Relaxed structures from a DFT study of B at the coincidence interface of W(001) with TiN(001)

They can include metastable forms and reference structures, such as a clean host or a free molecule. Learned potentials proposed many of the starting structures, and made any amorphous part.

A periodic cell (BN36Ti36W71), relaxed in r2SCAN with the first 26 atoms held:
144
Lattice="6.3378 6.3378 0 -6.3378 6.3378 0 -0.3245 -0.1591 23.2528" pbc="T T T"
N -2.118 2.062 18.87
N -2.119 6.201 18.91
Ti 0.068 2.067 19.05
Ti -2.116 4.141 18.964
Ti 2.026 4.206 18.97
Ti -4.272 6.193 19.004
Ti 0.036 6.19 19.003
Ti 2.041 8.398 19.037
Ti 0.068 10.536 18.996
N -4.201 4.13 19.093
N -0.037 4.132 19.072
Ti 4.22 6.175 19.131
N -6.37 6.317 19.1
N 2.133 6.314 19.102
N -4.193 8.297 19.132
N -0.04 8.288 19.119
Ti -2.117 8.389 19.137
N -2.12 10.441 19.359
W -0.519 0.673 21.23
W -3.765 3.986 21.232
W -0.496 3.985 21.228
W 2.596 7.008 21.234
W -3.68 7.329 21.275
W -0.574 7.338 21.261
W 2.849 3.907 21.353
W -0.785 10.265 21.368
W -0.228 1 1.125
W -3.391 4.16 1.117
W -0.242 4.158 1.117
W 2.922 4.163 1.15
W -3.41 7.311 1.139
W -0.221 7.312 1.135
W 2.933 7.339 1.128
W -0.219 10.502 1.154
W -1.821 2.587 2.68
W 1.342 2.583 2.699
W -1.821 5.747 2.684
W -4.988 5.753 2.705
W 1.347 5.754 2.699
W 4.517 5.762 2.716
W -1.821 8.92 2.737
W 1.354 8.923 2.7
W -0.24 1.011 4.281
W -3.41 4.179 4.279
W -0.238 4.179 4.285
W 2.93 4.179 4.29
W -3.41 7.345 4.294
W -0.239 7.351 4.284
W 2.928 7.351 4.291
W -0.241 10.519 4.295
W -1.827 5.777 5.85
W -1.827 2.604 5.853
W 1.347 2.602 5.864
W -5.002 5.775 5.883
W 1.345 5.777 5.863
W 4.506 5.776 5.883
W -1.832 8.947 5.899
W 1.335 8.945 5.872
W -0.237 1.036 7.434
W -3.413 4.199 7.428
W -0.231 4.196 7.442
W 2.917 4.194 7.442
W -0.247 7.371 7.433
W -0.256 10.535 7.449
W -3.418 7.368 7.464
W 2.903 7.387 7.454
W -1.799 2.653 9.006
W -1.803 5.767 8.986
W 1.306 5.776 9.043
W 4.478 5.826 9.018
W 1.328 2.641 9.071
W -5.008 5.776 9.069
W -1.843 8.949 9.098
W 1.3 9.002 9.057
W -3.117 4.214 10.529
W -0.287 7.165 10.537
W 2.825 7.525 10.55
W -0.305 1.167 10.552
W 2.847 4.278 10.562
W -3.448 7.243 10.556
W -0.315 10.632 10.594
B 4.396 5.963 11.417
N -2.177 4.125 12.517
Ti -0.015 4.109 12.519
N -0.048 1.936 12.579
Ti -2.101 2.087 12.65
N 2.155 4.118 12.621
N -0.042 6.271 12.554
Ti -2.096 6.187 12.689
Ti 2 6.167 12.665
N -4.176 6.289 12.674
N 2.167 8.255 12.685
Ti -4.328 8.418 12.691
N 0.005 10.424 12.723
Ti -4.295 4.044 12.815
Ti -6.204 6.144 12.793
N -2.111 8.332 12.81
Ti 0.078 8.389 12.813
Ti -2.055 10.302 12.832
N 4.273 6.139 12.875
Ti -0.017 1.992 14.733
Ti -2.119 4.123 14.726
N -0.003 4.109 14.678
N -2.103 2.009 14.773
N -4.217 4.104 14.831
Ti 2.117 4.125 14.803
N -2.103 6.207 14.788
Ti -0.016 6.222 14.759
N 2.103 6.21 14.814
Ti 4.218 6.228 14.799
Ti -4.176 6.254 14.807
N -4.238 8.346 14.831
Ti -2.139 8.277 14.821
Ti 2.168 8.28 14.8
N -6.325 6.228 14.861
N 0.005 8.325 14.859
N -2.113 10.432 14.899
Ti -0.011 10.455 14.874
N 0.009 2.015 16.906
Ti -4.208 4.106 16.906
N -2.108 4.118 16.877
Ti -0.016 4.109 16.884
N 2.108 4.12 16.915
N -4.227 6.239 16.921
N 0.001 6.229 16.899
Ti -2.111 6.278 16.946
N 2.106 8.341 16.926
Ti -2.101 1.975 16.968
N 4.225 6.219 16.956
Ti -6.36 6.27 16.971
Ti 2.132 6.254 16.974
Ti -0.034 8.331 16.973
Ti -4.204 8.351 16.985
N -2.115 8.362 16.985
Ti -2.121 10.443 17.025
N -0.004 10.455 16.957
W -2.136 2.397 22.721
W -2.134 5.577 22.725
W 1.02 5.565 22.749
W 1.016 2.406 22.762
W -5.292 5.563 22.755
W 4.198 5.602 22.837
W 1.049 8.747 22.764
W -2.136 8.715 22.904

A periodic cell (BN36Ti36W71), relaxed in r2SCAN with the first 26 atoms held:
144
Lattice="6.3378 6.3378 0 -6.3378 6.3378 0 -0.3245 -0.1591 23.2528" pbc="T T T"
N -2.118 2.062 18.87
N -2.119 6.201 18.91
Ti 0.068 2.067 19.05
Ti -2.116 4.141 18.964
Ti 2.026 4.206 18.97
Ti -4.272 6.193 19.004
Ti 0.036 6.19 19.003
Ti 2.041 8.398 19.037
Ti 0.068 10.536 18.996
N -4.201 4.13 19.093
N -0.037 4.132 19.072
Ti 4.22 6.175 19.131
N -6.37 6.317 19.1
N 2.133 6.314 19.102
N -4.193 8.297 19.132
N -0.04 8.288 19.119
Ti -2.117 8.389 19.137
N -2.12 10.441 19.359
W -0.519 0.673 21.23
W -3.765 3.986 21.232
W -0.496 3.985 21.228
W 2.596 7.008 21.234
W -3.68 7.329 21.275
W -0.574 7.338 21.261
W 2.849 3.907 21.353
W -0.785 10.265 21.368
W -0.227 0.95 1.128
W -3.389 4.109 1.117
W -0.241 4.108 1.117
W -3.409 7.26 1.137
W -0.221 7.262 1.133
W 2.933 7.289 1.131
W 2.923 4.112 1.15
W -0.218 10.451 1.155
W -1.819 2.517 2.681
W 1.344 2.511 2.7
W -4.986 5.68 2.701
W -1.82 5.677 2.684
W 1.347 5.683 2.698
W 4.518 5.69 2.721
W -1.82 8.847 2.732
W 1.355 8.85 2.704
W -0.239 0.916 4.282
W -3.408 4.086 4.279
W -0.236 4.087 4.285
W 2.931 4.086 4.29
W -3.41 7.252 4.294
W -0.236 7.255 4.284
W 2.93 7.258 4.293
W -0.239 10.424 4.295
W -1.826 2.489 5.851
W 1.346 2.489 5.863
W -5 5.658 5.873
W -1.825 5.661 5.853
W 1.349 5.664 5.864
W 4.508 5.656 5.894
W -1.83 8.828 5.888
W 1.338 8.828 5.882
W -0.245 0.894 7.433
W -3.411 4.067 7.428
W -0.23 4.07 7.443
W 2.92 4.071 7.441
W -0.235 7.228 7.434
W -0.253 10.402 7.449
W -3.432 7.217 7.453
W 2.922 7.235 7.466
W -1.798 2.499 8.989
W 1.309 2.488 9.043
W -1.798 5.613 9.006
W -1.859 8.777 9.021
W -5.036 5.601 9.057
W 1.33 5.622 9.071
W 4.499 5.652 9.095
W 1.333 8.826 9.07
W -0.282 1.098 10.537
W -3.119 4.05 10.528
W -3.512 7.079 10.55
W 2.849 3.987 10.561
W -0.303 7.098 10.552
W 2.899 7.355 10.558
W -0.311 10.307 10.594
B -1.942 8.636 11.421
N -0.041 1.996 12.549
N -2.178 4.141 12.516
Ti -0.013 4.157 12.517
N 2.156 4.146 12.62
N -0.046 6.33 12.582
Ti -2.094 2.08 12.682
Ti 2 2.098 12.663
Ti -2.1 6.178 12.651
Ti 2.01 6.184 12.693
N -4.171 6.35 12.687
N 2.161 8.318 12.674
N 0.005 10.516 12.723
Ti -4.297 4.224 12.813
Ti -6.264 6.212 12.817
N 4.224 6.271 12.799
Ti 0.134 8.458 12.791
Ti -2.055 10.636 12.834
N -2.064 8.465 12.88
Ti -0.015 2.043 14.748
Ti -2.118 4.142 14.725
N -0.003 4.159 14.677
Ti -0.02 6.275 14.744
N -2.103 2.059 14.784
Ti 2.116 4.142 14.803
N -4.216 4.163 14.83
Ti -4.169 6.327 14.808
N -2.103 6.257 14.777
N 2.1 6.26 14.826
Ti 4.199 6.33 14.813
Ti 2.163 8.35 14.799
N -4.235 8.395 14.818
Ti -2.12 8.379 14.806
N -6.333 6.281 14.858
N 0.013 8.379 14.863
N -2.114 10.51 14.898
Ti -0.011 10.485 14.873
N 0.012 2.042 16.911
Ti -4.208 4.134 16.907
N -2.108 4.149 16.876
Ti -0.016 4.131 16.883
N 2.108 4.145 16.916
N -4.223 6.267 16.918
N -0.002 6.256 16.894
N 2.101 8.369 16.93
Ti -2.106 2.002 16.957
N 4.224 6.242 16.973
Ti -6.364 6.297 16.957
Ti -2.107 6.305 16.958
Ti 2.131 6.279 16.964
Ti -4.201 8.374 16.996
N -2.115 8.386 16.967
Ti -0.031 8.357 16.986
Ti -2.121 10.478 17.026
N -0.004 10.485 16.957
W -2.135 2.37 22.722
W 1.023 5.538 22.747
W -2.133 5.55 22.724
W 1.015 2.38 22.764
W -5.294 5.537 22.751
W 4.199 5.577 22.841
W 1.052 8.721 22.767
W -2.135 8.691 22.901

A periodic cell (BN36Ti36W71), relaxed in r2SCAN with the first 26 atoms held:
144
Lattice="6.3378 6.3378 0 -6.3378 6.3378 0 -0.3245 -0.1591 23.2528" pbc="T T T"
N -2.118 2.062 18.87
N -2.119 6.201 18.91
Ti 0.068 2.067 19.05
Ti -2.116 4.141 18.964
Ti 2.026 4.206 18.97
Ti -4.272 6.193 19.004
Ti 0.036 6.19 19.003
Ti 2.041 8.398 19.037
Ti 0.068 10.536 18.996
N -4.201 4.13 19.093
N -0.037 4.132 19.072
Ti 4.22 6.175 19.131
N -6.37 6.317 19.1
N 2.133 6.314 19.102
N -4.193 8.297 19.132
N -0.04 8.288 19.119
Ti -2.117 8.389 19.137
N -2.12 10.441 19.359
W -0.519 0.673 21.23
W -3.765 3.986 21.232
W -0.496 3.985 21.228
W 2.596 7.008 21.234
W -3.68 7.329 21.275
W -0.574 7.338 21.261
W 2.849 3.907 21.353
W -0.785 10.265 21.368
W -0.167 0.933 1.127
W -3.33 4.094 1.114
W -0.183 4.094 1.118
W -3.349 7.245 1.138
W -0.162 7.248 1.13
W 2.991 7.275 1.13
W 2.983 4.097 1.152
W -0.157 10.434 1.151
W -1.735 2.496 2.68
W 1.43 2.489 2.698
W -4.899 5.659 2.703
W -1.735 5.655 2.684
W 1.432 5.663 2.697
W 4.606 5.667 2.715
W -1.732 8.825 2.735
W 1.442 8.829 2.7
W -0.126 0.888 4.279
W -3.295 4.058 4.278
W -0.127 4.061 4.284
W 3.046 4.056 4.286
W -3.297 7.224 4.293
W -0.125 7.227 4.284
W 3.045 7.227 4.288
W -0.123 10.394 4.293
W -1.688 2.456 5.849
W 1.484 2.456 5.854
W -4.855 5.62 5.881
W -1.69 5.63 5.859
W 1.484 5.628 5.86
W 4.654 5.617 5.875
W -1.684 8.789 5.897
W 1.483 8.789 5.875
W -0.081 0.856 7.425
W -3.244 4.034 7.432
W -0.084 4.04 7.442
W 3.09 4.022 7.43
W -0.087 7.188 7.441
W 3.106 7.174 7.446
W -0.081 10.348 7.448
W -3.253 7.191 7.463
W -1.611 2.458 8.995
W 1.496 2.454 9.001
W 1.508 5.562 9.039
W 4.738 5.552 9.048
W 1.562 8.73 9.013
W -4.833 5.583 9.07
W -1.629 5.588 9.063
W -1.657 8.75 9.099
W -0.062 1.118 10.528
W -3.07 3.931 10.549
W 2.925 3.968 10.533
W 3.274 7.068 10.525
W -3.341 7.105 10.556
W 0.024 7.08 10.563
W 0.051 10.248 10.595
B 1.734 8.616 11.405
N -0.068 2.008 12.52
Ti -0.064 4.161 12.512
Ti -2.109 2.087 12.644
N -2.248 4.14 12.565
N 2.089 4.152 12.574
N -0.069 6.345 12.598
Ti -2.112 6.195 12.664
Ti 1.986 6.192 12.658
N 4.083 6.348 12.687
N -4.236 6.353 12.685
Ti -4.329 8.432 12.698
N -0.103 10.535 12.733
Ti -4.385 4.308 12.8
Ti -6.446 6.231 12.827
N -2.18 8.416 12.838
Ti -2.136 10.596 12.806
Ti -0.213 8.48 12.854
N 1.949 8.462 12.861
Ti -0.048 2.052 14.724
Ti -2.176 4.157 14.725
N -0.057 4.165 14.672
N -2.162 2.068 14.768
N -4.281 4.188 14.849
Ti 2.06 4.163 14.791
N -6.403 6.298 14.849
Ti -4.245 6.329 14.817
N -2.161 6.267 14.794
Ti -0.049 6.277 14.76
N 2.042 6.276 14.808
Ti 4.115 6.334 14.793
N -4.299 8.409 14.823
Ti -2.233 8.376 14.833
Ti 2.067 8.387 14.799
N -0.077 8.395 14.895
N -2.182 10.519 14.873
Ti -0.066 10.513 14.879
N -0.021 2.048 16.908
Ti -4.239 4.145 16.931
N -2.137 4.15 16.872
Ti -0.041 4.131 16.883
N 2.077 4.153 16.914
Ti -6.405 6.306 16.947
N -4.256 6.271 16.925
N -0.027 6.259 16.898
N 2.071 8.376 16.929
Ti -2.131 2.007 16.964
Ti -2.131 6.308 16.953
Ti 2.106 6.288 16.968
N 4.19 6.255 16.954
Ti -4.229 8.376 16.985
N -2.146 8.394 16.991
Ti -0.076 8.363 16.99
Ti -2.152 10.488 17.015
N -0.04 10.496 16.96
W -2.103 2.363 22.722
W -5.263 5.533 22.75
W -2.102 5.544 22.723
W 1.056 5.526 22.748
W 1.045 2.374 22.766
W 4.229 5.571 22.84
W 1.082 8.712 22.762
W -2.106 8.683 22.9

A periodic cell (BN36Ti36W71), relaxed in r2SCAN with the first 26 atoms held:
144
Lattice="6.3378 6.3378 0 -6.3378 6.3378 0 -0.3245 -0.1591 23.2528" pbc="T T T"
N -2.118 2.062 18.87
N -2.119 6.201 18.91
Ti 0.068 2.067 19.05
Ti -2.116 4.141 18.964
Ti 2.026 4.206 18.97
Ti -4.272 6.193 19.004
Ti 0.036 6.19 19.003
Ti 2.041 8.398 19.037
Ti 0.068 10.536 18.996
N -4.201 4.13 19.093
N -0.037 4.132 19.072
Ti 4.22 6.175 19.131
N -6.37 6.317 19.1
N 2.133 6.314 19.102
N -4.193 8.297 19.132
N -0.04 8.288 19.119
Ti -2.117 8.389 19.137
N -2.12 10.441 19.359
W -0.519 0.673 21.23
W -3.765 3.986 21.232
W -0.496 3.985 21.228
W 2.596 7.008 21.234
W -3.68 7.329 21.275
W -0.574 7.338 21.261
W 2.849 3.907 21.353
W -0.785 10.265 21.368
W -0.169 1.013 1.125
W -3.331 4.174 1.113
W -0.183 4.173 1.117
W -3.351 7.324 1.14
W -0.16 7.327 1.133
W 2.993 7.354 1.127
W 2.983 4.179 1.151
W -0.158 10.517 1.15
W -1.735 2.609 2.68
W 1.428 2.604 2.699
W -4.9 5.774 2.701
W -1.735 5.768 2.683
W 1.433 5.776 2.696
W 4.604 5.784 2.719
W -1.731 8.943 2.729
W 1.442 8.944 2.701
W -0.127 1.039 4.282
W -3.295 4.207 4.278
W -0.127 4.205 4.284
W 3.046 4.21 4.286
W -3.294 7.376 4.291
W -0.124 7.378 4.281
W 3.042 7.379 4.29
W -0.124 10.548 4.293
W -1.688 5.809 5.848
W -1.69 2.635 5.86
W 1.484 2.638 5.86
W -4.856 5.813 5.875
W 1.484 5.81 5.853
W 4.653 5.814 5.892
W -1.683 8.986 5.879
W 1.483 8.983 5.88
W -0.087 1.076 7.44
W -3.244 4.232 7.431
W -0.084 4.227 7.442
W 3.09 4.244 7.429
W -3.231 7.43 7.446
W -0.08 7.409 7.424
W -0.081 10.59 7.448
W 3.085 7.412 7.463
W 1.509 2.702 9.038
W -1.612 5.808 8.995
W 1.495 5.809 9
W -4.777 5.872 9.012
W -1.599 9.05 9.049
W -1.629 2.677 9.062
W 4.681 5.852 9.095
W 1.505 9.02 9.07
W -3.069 4.333 10.549
W 2.926 4.294 10.532
W -0.06 7.146 10.529
W -3.065 7.536 10.525
W 0.025 1.186 10.563
W 3.004 7.496 10.553
W 0.052 10.693 10.594
B -4.6 5.987 11.406
Ti -0.065 4.107 12.515
N -0.068 6.258 12.525
N -0.068 1.921 12.595
N -2.248 4.125 12.565
N 2.089 4.114 12.573
Ti -2.112 6.179 12.645
Ti -2.111 2.069 12.66
Ti 2.011 6.172 12.702
N -2.254 8.258 12.696
N 2.1 8.254 12.683
Ti -4.349 8.412 12.655
N -0.102 10.405 12.734
N 4.157 6.188 12.826
Ti -0.107 8.372 12.823
Ti 1.955 10.299 12.803
Ti -2.135 10.351 12.807
N -4.388 6.143 12.863
Ti -0.209 12.461 12.857
Ti -0.046 1.991 14.749
Ti -2.175 4.11 14.726
N -0.056 4.102 14.673
Ti -0.05 6.213 14.734
N -2.161 1.999 14.789
N -4.281 4.08 14.85
Ti 2.06 4.104 14.792
Ti -4.271 6.218 14.806
N -2.161 6.197 14.772
N 2.039 6.198 14.818
Ti 4.106 6.236 14.825
N -4.297 8.332 14.811
Ti -2.226 8.271 14.802
N -0.066 8.31 14.848
Ti 2.093 8.276 14.81
N -6.415 6.213 14.893
N -2.181 10.424 14.872
Ti -0.065 10.43 14.882
N -0.017 2.012 16.91
Ti -4.238 4.094 16.93
N -2.138 4.118 16.872
Ti -0.041 4.109 16.882
N 2.077 4.112 16.913
N -4.257 6.232 16.921
N -0.031 6.222 16.896
N 2.072 8.339 16.934
Ti -2.127 1.973 16.964
N 4.194 6.21 16.98
Ti -6.407 6.264 16.976
Ti -2.136 6.276 16.953
Ti 2.104 6.253 16.96
Ti -4.228 8.34 16.988
Ti -0.074 8.32 16.962
N -2.149 8.351 16.966
Ti -2.152 10.434 17.012
N -0.04 10.445 16.96
W -2.104 2.404 22.721
W -2.102 5.584 22.725
W 1.046 2.416 22.766
W -5.259 5.576 22.751
W 1.052 5.57 22.751
W 4.229 5.609 22.837
W 1.078 8.753 22.762
W -2.107 8.722 22.902

A periodic cell (BN36Ti36W70), relaxed in r2SCAN with the first 26 atoms held:
143
Lattice="6.3378 6.3378 0 -6.3378 6.3378 0 -0.3245 -0.1591 23.2528" pbc="T T T"
N -2.118 2.062 18.87
N -2.119 6.201 18.91
Ti 0.068 2.067 19.05
Ti -2.116 4.141 18.964
Ti 2.026 4.206 18.97
Ti -4.272 6.193 19.004
Ti 0.036 6.19 19.003
Ti 2.041 8.398 19.037
Ti 0.068 10.536 18.996
N -4.201 4.13 19.093
N -0.037 4.132 19.072
Ti 4.22 6.175 19.131
N -6.37 6.317 19.1
N 2.133 6.314 19.102
N -4.193 8.297 19.132
N -0.04 8.288 19.119
Ti -2.117 8.389 19.137
N -2.12 10.441 19.359
W -0.519 0.673 21.23
W -3.765 3.986 21.232
W -0.496 3.985 21.228
W 2.596 7.008 21.234
W -3.68 7.329 21.275
W -0.574 7.338 21.261
W 2.849 3.907 21.353
W -0.785 10.265 21.368
W -0.265 0.975 1.14
W -3.428 4.135 1.131
W -0.28 4.133 1.129
W -3.447 7.288 1.148
W -0.259 7.286 1.149
W 2.895 7.313 1.14
W 2.885 4.138 1.159
W -0.257 10.476 1.166
W 1.289 2.547 2.718
W -1.873 2.552 2.695
W -5.041 5.719 2.719
W -1.874 5.711 2.699
W 1.293 5.717 2.716
W 4.463 5.726 2.734
W -1.875 8.883 2.75
W 1.301 8.886 2.718
W -0.311 0.967 4.307
W -3.479 4.133 4.303
W -0.306 4.133 4.309
W 2.86 4.133 4.309
W -3.482 7.299 4.313
W -0.309 7.299 4.31
W 2.858 7.304 4.311
W -0.312 10.472 4.308
W -1.911 2.547 5.87
W 1.257 2.546 5.899
W -5.097 5.722 5.9
W -1.91 5.719 5.87
W 1.257 5.718 5.898
W 4.418 5.72 5.912
W -1.919 8.884 5.917
W 1.241 8.881 5.898
W -3.537 4.133 7.432
W -0.349 0.979 7.479
W -0.344 4.133 7.486
W 2.817 4.132 7.457
W -3.519 7.284 7.49
W -0.348 7.285 7.479
W 2.818 7.32 7.49
W -0.366 10.469 7.451
W -1.962 2.614 9.039
W -1.963 5.649 9.039
W 1.218 2.558 9.105
W -5.147 5.683 9.113
W 1.217 5.708 9.103
W 4.37 5.751 9.086
W -1.967 8.851 9.087
W 1.191 8.922 9.11
B -3.517 4.13 9.768
W 2.749 4.135 10.548
W -0.437 10.469 10.532
W -0.439 1.167 10.585
W -3.533 7.101 10.591
W -0.438 7.095 10.585
W 2.805 7.501 10.592
Ti -4.077 4.133 12.034
N -0.003 1.964 12.579
Ti 0.012 4.133 12.563
N 2.186 4.131 12.628
N -4.095 6.257 12.572
N -0.003 6.301 12.581
N 2.244 8.347 12.57
N 0.096 10.469 12.622
Ti -2.05 2.096 12.712
N -2.088 4.133 12.691
Ti -6.179 6.149 12.729
Ti -2.05 6.171 12.717
Ti 2.07 6.162 12.684
Ti -4.268 8.439 12.683
Ti 0.159 8.451 12.727
N 4.286 6.201 12.827
N -2.053 8.399 12.835
Ti -2.045 10.468 12.796
Ti 0.028 2.011 14.724
N 0.028 4.132 14.7
Ti 0.027 6.254 14.735
Ti 2.17 8.376 14.749
N -2.07 2.027 14.787
N -4.188 4.133 14.815
Ti -2.118 4.132 14.782
Ti 2.147 4.132 14.787
N -6.295 6.248 14.824
Ti -4.166 6.227 14.759
N -2.071 6.236 14.793
N 2.145 6.253 14.808
Ti 4.255 6.277 14.759
Ti -2.084 8.328 14.767
N -4.194 8.352 14.812
N 0.043 8.358 14.826
Ti 0.08 10.469 14.827
N -2.071 10.47 14.869
N 0.029 2.023 16.904
Ti -4.201 4.12 16.934
N -2.098 4.132 16.894
Ti 0.008 4.119 16.882
N 2.13 4.132 16.912
N -4.21 6.247 16.899
N 0.02 6.246 16.892
Ti -2.099 6.299 16.943
Ti 2.153 6.274 16.949
N 2.118 8.36 16.908
N 0.016 10.469 16.932
Ti -2.093 1.98 16.957
N 4.24 6.225 16.966
Ti -6.344 6.277 16.95
Ti -0.015 8.348 16.965
Ti -4.182 8.352 16.97
N -2.098 8.377 16.977
Ti -2.098 10.461 16.987
W -2.157 2.383 22.73
W -2.155 5.564 22.733
W 0.996 2.393 22.768
W -5.315 5.549 22.761
W 1 5.553 22.753
W 4.178 5.587 22.847
W 1.029 8.735 22.774
W -2.155 8.704 22.909

A periodic cell (BN36Ti36W71), relaxed in r2SCAN with the first 26 atoms held:
144
Lattice="6.3378 6.3378 0 -6.3378 6.3378 0 -0.3245 -0.1591 23.2528" pbc="T T T"
N -2.118 2.062 18.87
N -2.119 6.201 18.91
Ti 0.068 2.067 19.05
Ti -2.116 4.141 18.964
Ti 2.026 4.206 18.97
Ti -4.272 6.193 19.004
Ti 0.036 6.19 19.003
Ti 2.041 8.398 19.037
Ti 0.068 10.536 18.996
N -4.201 4.13 19.093
N -0.037 4.132 19.072
Ti 4.22 6.175 19.131
N -6.37 6.317 19.1
N 2.133 6.314 19.102
N -4.193 8.297 19.132
N -0.04 8.288 19.119
Ti -2.117 8.389 19.137
N -2.12 10.441 19.359
W -0.519 0.673 21.23
W -3.765 3.986 21.232
W -0.496 3.985 21.228
W 2.596 7.008 21.234
W -3.68 7.329 21.275
W -0.574 7.338 21.261
W 2.849 3.907 21.353
W -0.785 10.265 21.368
W -0.216 0.975 1.126
W -3.378 4.135 1.116
W -0.23 4.134 1.115
W 2.935 4.138 1.15
W -3.398 7.286 1.136
W -0.209 7.288 1.133
W 2.944 7.314 1.126
W -0.206 10.476 1.151
W 1.36 2.547 2.697
W -1.803 2.553 2.675
W -4.969 5.717 2.7
W -1.804 5.712 2.679
W 1.364 5.719 2.695
W 4.534 5.726 2.716
W -1.803 8.884 2.732
W 1.372 8.887 2.7
W -0.218 0.963 4.281
W -3.387 4.133 4.278
W -0.215 4.134 4.279
W 2.954 4.134 4.288
W -3.388 7.3 4.287
W -0.216 7.304 4.283
W 2.951 7.305 4.284
W -0.217 10.472 4.293
W -1.804 2.542 5.847
W -1.804 5.726 5.847
W 1.378 2.543 5.861
W -4.974 5.716 5.878
W 1.378 5.725 5.861
W 4.536 5.716 5.89
W -1.801 8.89 5.895
W 1.364 8.889 5.878
W -0.21 0.956 7.434
W -3.387 4.134 7.428
W -0.2 4.134 7.401
W 2.961 4.133 7.44
W -3.389 7.302 7.444
W -0.21 7.31 7.434
W 2.948 7.303 7.444
W -0.223 10.47 7.449
W -1.771 2.561 8.981
W -1.772 5.705 8.98
W 1.358 2.564 9.053
W -4.975 5.698 9.076
W 1.358 5.705 9.052
W 4.528 5.733 9.089
W -1.81 8.871 9.092
W 1.363 8.909 9.077
B -0.243 4.134 9.778
W -3.041 4.133 10.542
W 2.847 4.134 10.547
W -0.217 10.472 10.547
W -0.256 1.167 10.551
W -0.257 7.097 10.55
W -3.433 7.165 10.561
W 2.907 7.439 10.562
N -2.185 4.133 12.541
N -0.047 1.975 12.564
Ti -0.037 4.134 12.567
N 2.133 4.131 12.602
N -0.046 6.29 12.567
Ti -2.106 2.047 12.694
Ti -2.107 6.219 12.699
Ti 2.036 6.184 12.703
N -4.194 6.313 12.685
N 2.144 8.293 12.684
Ti -4.304 8.418 12.701
N -0.02 10.47 12.697
Ti -4.308 4.133 12.783
Ti -6.316 6.18 12.783
N 4.235 6.205 12.847
Ti 0.025 8.42 12.779
Ti -2.074 10.468 12.806
N -2.103 8.395 12.854
Ti -0.013 2.019 14.739
Ti -2.135 4.132 14.726
N -0.018 4.133 14.699
N -2.118 2.029 14.788
N -4.23 4.134 14.822
Ti 2.103 4.132 14.808
N -2.118 6.236 14.793
Ti -0.015 6.247 14.75
N 2.095 6.238 14.826
Ti -4.202 6.279 14.802
Ti 4.185 6.282 14.8
Ti -2.152 8.326 14.805
Ti 2.136 8.327 14.793
N -4.244 8.367 14.831
N -6.348 6.255 14.853
N -0.011 8.352 14.854
N -2.126 10.47 14.885
Ti -0.013 10.468 14.858
N 0.005 2.027 16.912
Ti -4.218 4.12 16.907
N -2.117 4.133 16.878
Ti -0.023 4.12 16.867
N 2.103 4.133 16.919
N -0.005 6.244 16.9
N -4.233 6.251 16.918
N 2.095 8.358 16.926
Ti -2.108 1.989 16.962
N 4.22 6.227 16.976
Ti -6.374 6.281 16.965
Ti -2.114 6.291 16.951
Ti 2.128 6.269 16.967
Ti -0.044 8.346 16.982
Ti -4.205 8.36 16.988
N -2.12 8.376 16.988
Ti -2.125 10.461 17.02
N -0.011 10.471 16.952
W -2.129 2.384 22.718
W -5.287 5.551 22.75
W -2.127 5.563 22.721
W 1.027 5.551 22.746
W 1.021 2.394 22.762
W 4.204 5.59 22.837
W 1.056 8.734 22.763
W -2.131 8.703 22.9
